Relaxed crystal structures

Nb3CAs2 (P63/mmc), relaxed in r2SCAN:
{"group": "P6_3/mmc", "cell": {"a": 3.383, "c": 18.67}, "sites": [["Nb", "4f", "1/3", "2/3", 0.0591], ["Nb", "2c", "1/3", "2/3", 0.25], ["As", "4f", "2/3", "1/3", 0.1584], ["C", "2a", 0, 0, 0]]}

Mo3Zn2C (P4132), relaxed in r2SCAN:
{"group": "P4_132", "cell": {"a": 6.813}, "sites": [["Mo", "12d", 0.125, 0.2075, 0.4575], ["Zn", "8c", 0.0713, 0.0713, 0.0713], ["C", "4a", 0.375, 0.375, 0.375]]}

Cr3Zn2C (P4132), relaxed in r2SCAN:
{"group": "P4_132", "cell": {"a": 6.615}, "sites": [["Cr", "12d", 0.125, 0.2085, 0.4585], ["Zn", "8c", 0.07, 0.07, 0.07], ["C", "4a", 0.375, 0.375, 0.375]]}

Cr3Zn2C (P4132), no spin, relaxed in r2SCAN:
{"group": "P4_132", "cell": {"a": 6.397}, "sites": [["Cr", "12d", 0.125, 0.2112, 0.4612], ["Zn", "8c", 0.0713, 0.0713, 0.0713], ["C", "4a", 0.375, 0.375, 0.375]]}

Mg2Mo3C (P4132), relaxed in PBEsol:
{"group": "P4_132", "cell": {"a": 6.965}, "sites": [["Mo", "12d", 0.125, 0.211, 0.461], ["Mg", "8c", 0.071, 0.071, 0.071], ["C", "4a", 0.375, 0.375, 0.375]]}

La3Cd2C (P4132), relaxed in r2SCAN:
{"group": "P4_132", "cell": {"a": 8.538}, "sites": [["La", "12d", 0.125, 0.2063, 0.4563], ["Cd", "8c", 0.0719, 0.0719, 0.0719], ["C", "4a", 0.375, 0.375, 0.375]]}

Th3Al2C (P4132), relaxed in r2SCAN:
{"group": "P4_132", "cell": {"a": 8.235}, "sites": [["Th", "12d", 0.125, 0.2049, 0.4549], ["Al", "8c", 0.0708, 0.0708, 0.0708], ["C", "4a", 0.375, 0.375, 0.375]]}

Th3Mg2C (P4132), relaxed in PBEsol:
{"group": "P4_132", "cell": {"a": 8.329}, "sites": [["Th", "12d", 0.125, 0.2091, 0.4591], ["Mg", "8c", 0.0721, 0.0721, 0.0721], ["C", "4a", 0.375, 0.375, 0.375]]}

Th3Cd2C (P4132), relaxed in PBEsol:
{"group": "P4_132", "cell": {"a": 8.242}, "sites": [["Th", "12d", 0.125, 0.208, 0.458], ["Cd", "8c", 0.071, 0.071, 0.071], ["C", "4a", 0.375, 0.375, 0.375]]}

Th3Cd2C (Pmmm), relaxed in r2SCAN:
{"group": "Pmmm", "cell": {"a": 5.072, "b": 16.223, "c": 3.677}, "sites": [["Th", "1d", 0.5, 0, 0.5], ["Th", "2m", 0, 0.111, 0], ["Th", "2p", 0.5, 0.2292, 0.5], ["Th", "1g", 0, 0.5, 0.5], ["Cd", "2m", 0, 0.3189, 0], ["Cd", "2o", 0.5, 0.4121, 0], ["C", "2o", 0.5, 0.1277, 0]]}
